Relaxed structures from a DFT study of interstitial Si at the C core of the basal 90° Shockley partial in SiC (P63mc)

They can include metastable forms and reference structures, such as a clean host or a free molecule. Learned potentials proposed many of the starting structures, and made any amorphous part.

The defect in the perfect supercell (C448Si449, charge -1), relaxed in r2SCAN:
897
Lattice="18.6574 -20.1532 -1.5388 18.6574 20.1532 1.5388 0 0 12.3107" pbc="T T T"
Si 17.765 -17.677 -0.002
C 17.767 -15.769 -0.006
Si 15.99 -15.13 0
Si 21.331 -15.122 0
C 15.993 -13.239 0.002
C 21.326 -13.233 0
Si 14.216 -12.603 0.002
Si 19.547 -12.606 0
Si 24.881 -12.594 0.003
C 14.218 -10.708 0.003
C 19.546 -10.71 0.002
C 24.876 -10.701 0.003
Si 10.664 -10.079 0.002
Si 15.994 -10.085 0.003
Si 21.322 -10.083 0.002
Si 26.652 -10.078 0.003
C 10.667 -8.192 0.002
C 15.995 -8.196 0.002
C 21.32 -8.194 0.002
C 26.647 -8.19 0.002
Si 7.115 -7.557 0.001
Si 12.444 -7.562 0.001
Si 17.77 -7.564 0.001
Si 23.095 -7.562 0.001
Si 28.421 -7.56 0.002
C 7.123 -5.663 0
C 12.449 -5.668 0
C 17.771 -5.669 0
C 23.092 -5.667 0
C 28.415 -5.665 0
Si 5.348 -5.035 0
Si 10.675 -5.042 0
Si 15.997 -5.044 0
Si 21.317 -5.043 0
Si 26.639 -5.041 0.001
Si 31.957 -5.043 0.001
C 10.683 -3.153 0.001
C 15.999 -3.155 0.001
C 21.316 -3.154 0.001
C 26.633 -3.152 0.002
C 5.375 -3.146 0.001
C 31.94 -3.148 0.002
Si 3.607 -2.501 0.002
Si 8.912 -2.52 0.002
Si 14.226 -2.522 0.002
Si 19.543 -2.522 0.002
Si 24.859 -2.521 0.002
Si 30.162 -2.519 0.002
C 35.001 -0.713 0.005
C 3.619 -0.605 0.003
C 8.913 -0.624 0.003
C 14.227 -0.627 0.003
C 19.544 -0.627 0.003
C 24.858 -0.625 0.003
C 30.153 -0.627 0.003
Si 0.332 -0.082 -0.002
Si 5.387 0.007 0.003
Si 10.685 -0.001 0.002
Si 16 -0.002 0.003
Si 21.317 -0.001 0.003
Si 26.632 0 0.003
Si 31.922 -0.006 0.003
C 18.663 -18.256 1.547
Si 20.45 -17.632 1.54
C 15.094 -15.738 1.544
C 20.44 -15.74 1.539
Si 18.657 -15.13 1.535
C 13.324 -13.229 1.541
C 18.657 -13.238 1.538
C 23.994 -13.225 1.541
Si 16.881 -12.604 1.54
Si 22.214 -12.6 1.54
C 11.552 -10.704 1.542
C 16.882 -10.709 1.541
C 22.211 -10.706 1.541
Si 13.329 -10.082 1.541
Si 18.658 -10.085 1.541
Si 23.987 -10.08 1.542
C 8.002 -8.189 1.54
C 13.331 -8.194 1.54
C 18.657 -8.196 1.54
C 23.983 -8.192 1.541
C 29.309 -8.191 1.541
Si 9.781 -7.56 1.54
Si 15.108 -7.564 1.54
Si 20.432 -7.563 1.54
Si 25.758 -7.56 1.54
C 9.787 -5.666 1.539
C 15.11 -5.669 1.539
C 20.431 -5.668 1.539
C 25.753 -5.666 1.539
C 31.075 -5.667 1.542
Si 8.014 -5.04 1.539
Si 13.336 -5.043 1.539
Si 18.657 -5.044 1.539
Si 23.978 -5.042 1.539
Si 29.298 -5.041 1.542
C 8.029 -3.152 1.541
C 13.341 -3.154 1.54
C 18.658 -3.154 1.54
C 23.975 -3.153 1.54
C 29.288 -3.152 1.546
Si 6.259 -2.517 1.545
Si 11.568 -2.521 1.54
Si 16.885 -2.522 1.54
Si 22.201 -2.521 1.54
Si 27.514 -2.52 1.543
C 6.263 -0.621 1.547
C 11.569 -0.626 1.542
C 16.885 -0.627 1.541
C 22.201 -0.626 1.542
C 27.511 -0.626 1.545
Si 8.031 0.002 1.544
Si 13.341 -0.002 1.541
Si 18.658 -0.001 1.541
Si 23.974 0 1.542
Si 29.283 -0.001 1.548
C 2.716 1.915 1.547
C 8.022 1.891 1.542
C 13.339 1.887 1.54
C 18.659 1.888 1.54
C 23.979 1.889 1.541
C 29.3 1.888 1.543
Si 4.482 2.539 1.541
Si 9.793 2.521 1.541
Si 15.112 2.518 1.54
Si 20.433 2.52 1.54
Si 25.755 2.521 1.541
Si 31.078 2.517 1.544
C 4.461 4.427 1.538
C 9.785 4.415 1.539
C 15.109 4.413 1.539
C 20.434 4.416 1.539
C 25.759 4.415 1.539
C 31.087 4.412 1.54
Si 8.009 5.041 1.54
Si 13.333 5.036 1.539
Si 18.658 5.039 1.539
Si 23.984 5.04 1.539
Si 29.311 5.037 1.54
C 8.001 6.928 1.541
C 13.328 6.923 1.54
C 18.658 6.928 1.54
C 23.986 6.929 1.54
C 29.316 6.925 1.54
Si 11.551 7.555 1.54
Si 16.881 7.556 1.54
Si 22.21 7.561 1.54
Si 27.54 7.557 1.54
C 11.545 9.449 1.542
C 16.879 9.451 1.542
C 22.212 9.457 1.541
C 27.544 9.451 1.542
Si 13.32 10.069 1.542
Si 18.656 10.077 1.541
Si 23.991 10.078 1.542
C 13.313 11.957 1.541
C 18.649 11.971 1.541
C 23.993 11.966 1.54
Si 15.089 12.58 1.54
Si 20.434 12.604 1.54
C 15.077 14.475 1.54
C 20.424 14.519 1.538
Si 18.579 14.99 1.539
Si 18.609 17.24 1.543
Si 16.342 17.628 1.539
C 17.702 18.857 1.499
Si 32.763 -2.518 1.592
C 32.741 -0.624 1.594
Si 2.803 0.04 1.588
Si 34.503 0.013 1.604
C 34.62 1.89 1.55
C 1.085 -0.557 1.656
Si 17.766 -17.632 3.081
C 17.766 -15.74 3.078
Si 15.988 -15.117 3.08
Si 21.328 -15.118 3.078
C 15.991 -13.23 3.08
C 21.325 -13.23 3.079
Si 14.215 -12.599 3.079
Si 19.546 -12.604 3.078
Si 24.88 -12.595 3.08
C 14.217 -10.705 3.08
C 19.546 -10.709 3.08
C 24.875 -10.702 3.081
Si 10.664 -10.079 3.08
Si 15.994 -10.083 3.08
Si 21.322 -10.083 3.08
Si 26.651 -10.079 3.081
C 10.667 -8.191 3.079
C 15.995 -8.195 3.079
C 21.32 -8.194 3.079
C 26.645 -8.191 3.08
Si 7.116 -7.558 3.079
Si 12.445 -7.562 3.079
Si 17.771 -7.564 3.079
Si 23.094 -7.561 3.079
Si 28.42 -7.561 3.08
C 7.125 -5.665 3.079
C 12.449 -5.667 3.078
C 17.771 -5.669 3.078
C 23.091 -5.667 3.077
C 28.413 -5.667 3.079
Si 5.352 -5.038 3.08
Si 10.675 -5.042 3.078
Si 15.997 -5.044 3.078
Si 21.317 -5.043 3.078
Si 26.637 -5.041 3.079
Si 31.952 -5.05 3.092
C 5.399 -3.152 3.098
C 10.685 -3.153 3.08
C 16 -3.155 3.079
C 21.316 -3.154 3.079
C 26.631 -3.153 3.081
C 31.916 -3.163 3.114
Si 3.645 -2.512 3.113
Si 8.913 -2.52 3.081
Si 14.227 -2.522 3.079
Si 19.543 -2.522 3.079
Si 24.858 -2.521 3.08
Si 30.155 -2.521 3.099
C 3.647 -0.618 3.119
C 8.915 -0.625 3.083
C 14.228 -0.627 3.08
C 19.543 -0.627 3.08
C 24.857 -0.625 3.082
C 30.146 -0.626 3.102
C 35.538 -0.618 3.054
Si 0.029 0.021 3.082
Si 5.397 0.008 3.099
Si 10.686 -0.001 3.081
Si 16 -0.002 3.08
Si 21.316 -0.001 3.08
Si 26.63 0 3.083
Si 31.91 0.007 3.114
C 5.364 1.897 3.083
C 10.68 1.888 3.08
C 15.999 1.887 3.079
C 21.319 1.889 3.079
C 26.639 1.889 3.081
C 31.959 1.894 3.091
Si 7.135 2.525 3.082
Si 12.453 2.519 3.079
Si 17.773 2.519 3.079
Si 23.093 2.521 3.079
Si 28.415 2.52 3.082
Si 33.742 2.524 3.089
C 7.122 4.418 3.079
C 12.447 4.413 3.078
C 17.772 4.414 3.078
C 23.096 4.416 3.078
C 28.422 4.415 3.079
Si 5.343 5.042 3.08
Si 10.671 5.038 3.079
Si 15.996 5.037 3.078
Si 21.321 5.041 3.078
Si 26.647 5.039 3.078
Si 31.976 5.037 3.08
C 10.665 6.925 3.079
C 15.993 6.925 3.079
C 21.322 6.93 3.079
C 26.65 6.928 3.079
Si 8.887 7.557 3.08
Si 14.215 7.553 3.079
Si 19.546 7.56 3.079
Si 24.875 7.56 3.079
Si 30.205 7.556 3.079
C 14.21 9.445 3.081
C 8.883 9.451 3.081
C 19.546 9.455 3.08
C 24.878 9.454 3.08
Si 10.658 10.074 3.081
Si 15.985 10.066 3.082
Si 21.323 10.082 3.079
Si 26.656 10.076 3.08
C 15.975 11.951 3.083
C 21.323 11.974 3.078
Si 12.426 12.59 3.081
Si 17.751 12.571 3.096
Si 23.107 12.6 3.079
C 17.727 14.454 3.112
C 23.113 14.491 3.077
Si 15.944 15.074 3.102
Si 21.338 15.129 3.086
C 21.451 17.006 3.125
C 15.864 16.947 3.159
Si 19.746 17.721 3.317
C 18.659 -18.261 4.619
Si 20.442 -17.636 4.618
C 15.097 -15.742 4.617
C 20.438 -15.741 4.617
Si 18.657 -15.119 4.617
C 13.325 -13.228 4.618
C 18.658 -13.231 4.618
C 23.992 -13.227 4.618
Si 16.881 -12.601 4.618
Si 22.213 -12.599 4.618
C 11.552 -10.703 4.619
C 16.882 -10.707 4.619
C 22.211 -10.705 4.619
Si 13.329 -10.081 4.619
Si 18.658 -10.084 4.619
Si 23.986 -10.08 4.619
C 8.002 -8.189 4.619
C 13.332 -8.193 4.618
C 18.657 -8.195 4.618
C 23.982 -8.192 4.618
C 29.307 -8.194 4.619
Si 9.781 -7.56 4.618
Si 15.108 -7.563 4.618
Si 20.432 -7.563 4.618
Si 25.756 -7.561 4.618
C 9.788 -5.667 4.617
C 15.111 -5.669 4.617
C 20.431 -5.668 4.616
C 25.75 -5.667 4.616
C 31.069 -5.673 4.625
Si 8.015 -5.04 4.618
Si 13.338 -5.043 4.617
Si 18.657 -5.044 4.617
Si 23.976 -5.042 4.617
Si 29.295 -5.044 4.622
C 8.036 -3.152 4.624
C 13.343 -3.155 4.617
C 18.658 -3.154 4.618
C 23.972 -3.153 4.617
C 29.279 -3.156 4.629
Si 6.27 -2.517 4.629
Si 11.572 -2.521 4.618
Si 16.885 -2.522 4.618
Si 22.199 -2.521 4.618
Si 27.51 -2.52 4.625
Si 32.851 -2.522 4.623
C 0.904 -0.618 4.628
C 6.272 -0.622 4.632
C 11.573 -0.626 4.618
C 16.885 -0.627 4.619
C 22.199 -0.626 4.619
C 27.507 -0.625 4.627
C 32.855 -0.625 4.621
Si 2.695 0.002 4.624
Si 8.037 0.002 4.625
Si 13.344 -0.002 4.619
Si 18.658 -0.001 4.619
Si 23.971 0 4.619
Si 29.278 0.001 4.632
Si 34.644 -0.003 4.615
C 2.681 1.89 4.619
C 8.021 1.891 4.62
C 13.341 1.887 4.618
C 18.659 1.888 4.618
C 23.977 1.889 4.618
C 29.298 1.891 4.623
C 34.643 1.886 4.619
Si 4.46 2.521 4.618
Si 9.793 2.521 4.619
Si 15.113 2.519 4.618
Si 20.433 2.52 4.618
Si 25.752 2.522 4.618
Si 31.076 2.525 4.624
C 4.451 4.415 4.616
C 9.784 4.415 4.617
C 15.11 4.413 4.617
C 20.434 4.415 4.617
C 25.757 4.416 4.617
C 31.084 4.417 4.62
Si 8.007 5.039 4.618
Si 13.333 5.037 4.617
Si 18.659 5.039 4.617
Si 23.983 5.041 4.617
Si 29.31 5.04 4.618
C 8 6.927 4.619
C 13.329 6.924 4.619
C 18.658 6.928 4.618
C 23.985 6.93 4.618
C 29.315 6.927 4.618
Si 11.552 7.555 4.618
Si 16.881 7.556 4.619
Si 22.21 7.562 4.618
Si 27.54 7.559 4.618
C 11.546 9.448 4.62
C 16.88 9.449 4.62
C 22.212 9.458 4.619
C 27.543 9.452 4.619
Si 13.321 10.07 4.62
Si 18.658 10.072 4.623
Si 23.99 10.079 4.619
C 13.313 11.956 4.621
C 18.658 11.958 4.625
C 23.993 11.967 4.619
Si 15.087 12.581 4.628
Si 20.433 12.602 4.618
C 15.069 14.469 4.637
C 20.434 14.5 4.616
Si 18.655 15.121 4.623
Si 16.879 17.645 4.607
C 18.664 17.013 4.685
Si 17.766 -17.632 6.156
C 17.766 -15.74 6.155
Si 15.988 -15.118 6.155
Si 21.328 -15.118 6.155
C 15.991 -13.23 6.157
C 21.325 -13.23 6.157
Si 14.214 -12.599 6.157
Si 19.547 -12.604 6.158
Si 24.88 -12.596 6.156
C 14.217 -10.705 6.158
C 19.546 -10.709 6.159
C 24.875 -10.703 6.158
Si 10.664 -10.079 6.158
Si 15.994 -10.084 6.159
Si 21.322 -10.083 6.158
Si 26.65 -10.079 6.158
C 10.668 -8.192 6.157
C 15.995 -8.195 6.157
C 21.319 -8.194 6.157
C 26.644 -8.193 6.157
Si 7.114 -7.556 6.157
Si 12.445 -7.562 6.157
Si 17.771 -7.564 6.157
Si 23.094 -7.562 6.157
Si 28.417 -7.563 6.157
C 7.121 -5.662 6.155
C 12.451 -5.668 6.156
C 17.772 -5.669 6.156
C 23.091 -5.667 6.155
C 28.407 -5.67 6.156
Si 5.345 -5.034 6.156
Si 10.677 -5.042 6.156
Si 15.997 -5.044 6.156
Si 21.317 -5.043 6.156
Si 26.633 -5.043 6.156
Si 31.966 -5.043 6.156
C 10.691 -3.154 6.157
C 16 -3.155 6.157
C 21.315 -3.154 6.157
C 26.623 -3.155 6.157
C 31.961 -3.154 6.157
C 5.362 -3.145 6.157
Si 3.583 -2.513 6.157
Si 8.924 -2.52 6.157
Si 14.227 -2.522 6.157
Si 19.542 -2.522 6.157
Si 24.853 -2.521 6.157
Si 30.181 -2.521 6.157
C 3.585 -0.62 6.158
C 8.926 -0.625 6.158
C 14.228 -0.627 6.158
C 19.542 -0.627 6.158
C 24.851 -0.625 6.158
C 30.185 -0.625 6.158
C 35.538 -0.624 6.159
Si 0.009 0.005 6.158
Si 5.365 0.002 6.158
Si 10.692 0 6.158
Si 16.001 -0.002 6.158
Si 21.315 -0.001 6.158
Si 26.622 0.001 6.158
Si 31.968 -0.001 6.158
C 5.351 1.89 6.157
C 10.682 1.889 6.157
C 16 1.887 6.157
C 21.318 1.888 6.157
C 26.635 1.891 6.157
C 31.971 1.889 6.157
Si 7.128 2.521 6.157
Si 12.454 2.519 6.157
Si 17.773 2.519 6.157
Si 23.093 2.521 6.157
Si 28.411 2.523 6.157
Si 33.753 2.516 6.157
C 7.118 4.415 6.155
C 12.447 4.413 6.156
C 17.772 4.414 6.155
C 23.096 4.416 6.156
C 28.419 4.417 6.156
Si 5.339 5.038 6.155
Si 10.671 5.038 6.156
Si 15.996 5.037 6.156
Si 21.321 5.04 6.156
Si 26.645 5.041 6.156
Si 31.978 5.038 6.156
C 10.665 6.926 6.157
C 15.994 6.925 6.157
C 21.323 6.929 6.157
C 26.65 6.929 6.157
Si 8.887 7.557 6.157
Si 14.217 7.555 6.157
Si 19.547 7.558 6.158
Si 24.874 7.561 6.157
Si 30.206 7.557 6.157
C 14.214 9.449 6.158
C 8.882 9.45 6.158
C 19.548 9.452 6.16
C 24.878 9.455 6.158
Si 10.657 10.073 6.158
Si 15.991 10.072 6.159
Si 21.323 10.081 6.158
Si 26.656 10.077 6.158
C 15.988 11.959 6.16
C 21.324 11.971 6.156
Si 12.425 12.589 6.16
Si 17.764 12.596 6.159
Si 23.104 12.601 6.156
C 17.761 14.491 6.157
C 23.109 14.495 6.155
Si 15.979 15.115 6.158
Si 21.331 15.124 6.157
C 15.98 17.006 6.153
C 21.346 17.014 6.162
Si 19.554 17.642 6.194
C 18.663 -18.256 7.69
Si 20.451 -17.632 7.696
C 15.094 -15.739 7.691
C 20.44 -15.74 7.694
Si 18.657 -15.13 7.699
C 13.324 -13.229 7.696
C 18.657 -13.238 7.698
C 23.994 -13.225 7.694
Si 16.881 -12.604 7.697
Si 22.214 -12.6 7.696
C 11.552 -10.704 7.697
C 16.882 -10.709 7.697
C 22.211 -10.706 7.697
Si 13.33 -10.082 7.697
Si 18.658 -10.085 7.698
Si 23.986 -10.08 7.696
C 8.002 -8.189 7.695
C 13.332 -8.194 7.696
C 18.657 -8.196 7.696
C 23.982 -8.192 7.696
C 29.307 -8.194 7.695
Si 9.781 -7.56 7.695
Si 15.108 -7.564 7.696
Si 20.432 -7.563 7.696
Si 25.756 -7.561 7.696
C 9.788 -5.667 7.694
C 15.111 -5.669 7.695
C 20.432 -5.668 7.695
C 25.75 -5.667 7.695
C 31.069 -5.673 7.687
Si 8.015 -5.04 7.693
Si 13.337 -5.043 7.695
Si 18.657 -5.044 7.695
Si 23.976 -5.042 7.695
Si 29.295 -5.044 7.69
C 8.036 -3.152 7.689
C 13.343 -3.155 7.696
C 18.658 -3.154 7.696
C 23.971 -3.153 7.696
C 29.279 -3.156 7.684
Si 6.27 -2.517 7.685
Si 11.572 -2.522 7.696
Si 16.885 -2.522 7.696
Si 22.2 -2.521 7.696
Si 27.51 -2.52 7.689
Si 32.851 -2.521 7.692
C 0.904 -0.618 7.689
C 6.274 -0.622 7.683
C 11.573 -0.627 7.698
C 16.885 -0.627 7.697
C 22.199 -0.626 7.697
C 27.507 -0.625 7.69
C 32.854 -0.625 7.696
Si 2.695 0.002 7.692
Si 8.037 0.002 7.69
Si 13.344 -0.002 7.697
Si 18.658 -0.001 7.697
Si 23.971 0 7.697
Si 29.278 0.001 7.684
Si 34.643 -0.003 7.703
C 2.681 1.89 7.696
C 8.022 1.891 7.693
C 13.341 1.887 7.696
C 18.659 1.888 7.696
C 23.977 1.889 7.696
C 29.298 1.891 7.691
C 34.643 1.887 7.696
Si 4.461 2.521 7.696
Si 9.794 2.521 7.694
Si 15.113 2.518 7.696
Si 20.433 2.52 7.696
Si 25.752 2.522 7.696
Si 31.076 2.524 7.69
C 4.451 4.415 7.695
C 9.784 4.415 7.694
C 15.11 4.413 7.694
C 20.434 4.415 7.694
C 25.757 4.416 7.695
C 31.085 4.417 7.692
Si 8.007 5.039 7.693
Si 13.334 5.037 7.694
Si 18.659 5.038 7.695
Si 23.983 5.041 7.695
Si 29.31 5.04 7.694
C 8 6.927 7.695
C 13.329 6.925 7.696
C 18.658 6.926 7.696
C 23.986 6.929 7.696
C 29.315 6.927 7.696
Si 11.552 7.556 7.696
Si 16.882 7.556 7.696
Si 22.21 7.561 7.696
Si 27.54 7.558 7.696
C 11.548 9.45 7.697
C 16.882 9.45 7.697
C 22.212 9.457 7.697
C 27.544 9.452 7.697
Si 13.325 10.072 7.697
Si 18.658 10.078 7.697
Si 23.99 10.08 7.697
C 13.32 11.96 7.696
C 18.657 11.967 7.696
C 23.992 11.968 7.696
Si 15.096 12.594 7.696
Si 20.435 12.602 7.696
C 15.09 14.49 7.695
C 20.436 14.498 7.694
Si 18.654 15.117 7.695
C 18.658 17.002 7.697
Si 16.874 17.632 7.698
Si 17.764 -17.678 9.238
C 17.767 -15.769 9.239
Si 15.989 -15.13 9.235
Si 21.331 -15.122 9.233
C 15.993 -13.239 9.235
C 21.326 -13.233 9.236
Si 14.216 -12.603 9.235
Si 19.547 -12.606 9.236
Si 24.881 -12.594 9.233
C 14.218 -10.708 9.236
C 19.546 -10.71 9.236
C 24.876 -10.701 9.235
Si 10.664 -10.08 9.236
Si 15.994 -10.085 9.236
Si 21.322 -10.083 9.236
Si 26.651 -10.079 9.235
C 10.667 -8.192 9.235
C 15.995 -8.196 9.235
C 21.32 -8.194 9.235
C 26.645 -8.191 9.235
Si 7.116 -7.558 9.234
Si 12.445 -7.562 9.235
Si 17.77 -7.564 9.235
Si 23.094 -7.562 9.235
Si 28.42 -7.561 9.234
C 7.125 -5.666 9.232
C 12.449 -5.668 9.233
C 17.771 -5.669 9.233
C 23.091 -5.667 9.234
C 28.413 -5.667 9.232
Si 5.352 -5.038 9.231
Si 10.675 -5.042 9.233
Si 15.997 -5.044 9.234
Si 21.317 -5.043 9.234
Si 26.637 -5.042 9.233
Si 31.951 -5.05 9.22
C 5.399 -3.152 9.215
C 10.685 -3.153 9.234
C 16 -3.155 9.235
C 21.315 -3.154 9.235
C 26.631 -3.153 9.232
C 31.915 -3.163 9.2
Si 3.647 -2.512 9.201
Si 8.913 -2.52 9.233
Si 14.227 -2.523 9.235
Si 19.543 -2.522 9.235
Si 24.858 -2.521 9.234
Si 30.154 -2.521 9.216
C 3.651 -0.618 9.196
C 8.915 -0.625 9.233
C 14.228 -0.627 9.236
C 19.543 -0.627 9.236
C 24.857 -0.625 9.235
C 30.145 -0.626 9.214
Si 0.029 0.02 9.237
Si 5.399 0.009 9.215
Si 10.686 -0.001 9.235
Si 16 -0.002 9.236
Si 21.316 -0.001 9.236
Si 26.63 0 9.233
Si 31.908 0.007 9.201
C 5.364 1.897 9.23
C 10.68 1.888 9.234
C 15.999 1.887 9.235
C 21.319 1.889 9.235
C 26.639 1.889 9.234
C 31.959 1.894 9.224
Si 7.135 2.525 9.231
Si 12.453 2.519 9.234
Si 17.773 2.519 9.235
Si 23.093 2.521 9.235
Si 28.416 2.52 9.232
Si 33.742 2.523 9.226
C 7.122 4.418 9.232
C 12.447 4.413 9.233
C 17.772 4.414 9.233
C 23.096 4.416 9.233
C 28.422 4.415 9.233
Si 5.343 5.042 9.231
Si 10.671 5.038 9.233
Si 15.996 5.037 9.233
Si 21.321 5.04 9.234
Si 26.647 5.039 9.233
Si 31.976 5.037 9.232
C 10.665 6.926 9.234
C 15.994 6.925 9.234
C 21.323 6.929 9.235
C 26.65 6.928 9.235
Si 8.887 7.557 9.234
Si 14.217 7.555 9.235
Si 19.547 7.558 9.234
Si 24.875 7.56 9.235
Si 30.205 7.556 9.235
C 14.214 9.449 9.236
C 8.882 9.45 9.235
C 19.548 9.452 9.234
C 24.878 9.454 9.236
Si 10.657 10.073 9.235
Si 15.991 10.072 9.234
Si 21.324 10.081 9.235
Si 26.656 10.076 9.236
C 15.988 11.959 9.232
C 21.324 11.971 9.235
Si 12.424 12.588 9.231
Si 17.764 12.596 9.233
Si 23.104 12.6 9.235
C 17.761 14.491 9.233
C 23.109 14.495 9.233
Si 15.98 15.116 9.233
Si 21.331 15.124 9.233
C 15.981 17.007 9.242
C 21.347 17.014 9.23
Si 19.554 17.642 9.202
C 35.536 -0.616 9.265
Si 32.761 -2.519 10.722
C 1.095 -0.555 10.657
C 32.738 -0.625 10.722
Si 2.808 0.041 10.726
Si 34.499 0.013 10.715
C 18.666 17.014 10.712
C 18.67 -18.348 10.773
Si 20.462 -17.65 10.774
C 20.437 -15.753 10.772
C 15.093 -15.746 10.773
Si 18.656 -15.134 10.772
C 13.325 -13.231 10.774
C 18.658 -13.242 10.773
C 23.995 -13.221 10.773
Si 16.882 -12.608 10.774
Si 22.215 -12.599 10.773
C 11.552 -10.704 10.775
C 16.882 -10.711 10.775
C 22.211 -10.705 10.775
Si 13.33 -10.083 10.775
Si 18.658 -10.085 10.774
Si 23.987 -10.08 10.774
C 8.002 -8.19 10.774
C 13.332 -8.194 10.774
C 18.657 -8.196 10.774
C 23.983 -8.192 10.774
C 29.309 -8.192 10.773
Si 9.78 -7.56 10.773
Si 15.108 -7.564 10.773
Si 20.432 -7.563 10.774
Si 25.758 -7.56 10.773
C 9.787 -5.666 10.772
C 15.11 -5.669 10.772
C 20.431 -5.668 10.772
C 25.753 -5.666 10.772
C 31.075 -5.667 10.77
Si 8.013 -5.04 10.772
Si 13.336 -5.043 10.772
Si 18.657 -5.044 10.772
Si 23.978 -5.042 10.772
Si 29.298 -5.041 10.77
C 8.029 -3.152 10.772
C 13.341 -3.154 10.773
C 18.658 -3.154 10.774
C 23.975 -3.153 10.773
C 29.287 -3.152 10.769
Si 6.26 -2.517 10.769
Si 11.569 -2.521 10.774
Si 16.885 -2.522 10.774
Si 22.201 -2.521 10.774
Si 27.514 -2.52 10.772
C 6.263 -0.621 10.769
C 11.569 -0.626 10.775
C 16.885 -0.627 10.775
C 22.201 -0.626 10.775
C 27.511 -0.626 10.772
Si 8.032 0.002 10.772
Si 13.342 -0.002 10.775
Si 18.658 -0.001 10.775
Si 23.975 0 10.774
Si 29.282 -0.001 10.768
C 2.718 1.916 10.768
C 8.022 1.891 10.772
C 13.339 1.887 10.773
C 18.659 1.888 10.774
C 23.979 1.889 10.774
C 29.3 1.888 10.771
C 34.62 1.89 10.766
Si 4.483 2.54 10.772
Si 9.793 2.521 10.772
Si 15.112 2.518 10.773
Si 20.433 2.52 10.774
Si 25.755 2.52 10.773
Si 31.078 2.518 10.77
C 4.461 4.427 10.773
C 9.785 4.415 10.771
C 15.109 4.413 10.772
C 20.434 4.415 10.772
C 25.759 4.415 10.772
C 31.087 4.412 10.772
Si 8.009 5.041 10.771
Si 13.333 5.036 10.772
Si 18.659 5.039 10.772
Si 23.984 5.04 10.772
Si 29.311 5.037 10.772
C 8.001 6.928 10.773
C 13.328 6.924 10.773
C 18.658 6.927 10.773
C 23.986 6.929 10.773
C 29.316 6.925 10.774
Si 11.551 7.555 10.773
Si 16.881 7.556 10.773
Si 22.21 7.561 10.774
Si 27.54 7.558 10.774
C 11.546 9.448 10.774
C 16.88 9.449 10.774
C 22.212 9.457 10.775
C 27.544 9.452 10.774
Si 13.321 10.07 10.774
Si 18.658 10.072 10.771
Si 23.99 10.079 10.774
C 13.312 11.956 10.771
C 18.658 11.958 10.768
C 23.993 11.967 10.773
Si 15.087 12.581 10.764
Si 20.433 12.602 10.773
C 15.069 14.468 10.752
C 20.435 14.5 10.773
Si 18.655 15.122 10.768
Si 16.88 17.647 10.791
Si 19.748 17.724 12.08
C 15.86 16.944 12.233
C 5.367 1.898 12.312
C 10.68 1.888 12.312
C 15.999 1.887 12.312
C 21.319 1.889 12.312
C 26.64 1.889 12.313
C 31.96 1.884 12.313
Si 7.137 2.525 12.312
Si 12.453 2.518 12.312
Si 17.773 2.519 12.312
Si 23.094 2.521 12.312
Si 28.417 2.518 12.313
Si 33.74 2.514 12.313
C 7.124 4.419 12.311
C 12.447 4.413 12.311
C 17.772 4.414 12.311
C 23.096 4.416 12.311
C 28.422 4.413 12.311
Si 5.348 5.047 12.311
Si 10.671 5.037 12.311
Si 15.995 5.037 12.311
Si 21.321 5.04 12.311
Si 26.647 5.039 12.311
Si 31.976 5.034 12.311
C 10.665 6.925 12.312
C 15.993 6.925 12.312
C 21.322 6.929 12.312
C 26.651 6.927 12.312
Si 8.887 7.558 12.312
Si 14.215 7.553 12.312
Si 19.546 7.559 12.312
Si 24.875 7.559 12.312
Si 30.206 7.555 12.313
C 14.21 9.445 12.313
C 8.882 9.451 12.313
C 19.546 9.455 12.314
C 24.878 9.454 12.313
Si 10.657 10.073 12.313
Si 15.985 10.067 12.312
Si 21.323 10.082 12.314
Si 26.656 10.076 12.313
C 15.975 11.951 12.309
C 21.323 11.973 12.313
Si 12.426 12.591 12.311
Si 17.751 12.571 12.295
Si 23.107 12.6 12.312
C 17.726 14.454 12.277
C 23.113 14.491 12.311
Si 15.943 15.073 12.287
Si 21.339 15.129 12.303
C 21.452 17.006 12.266
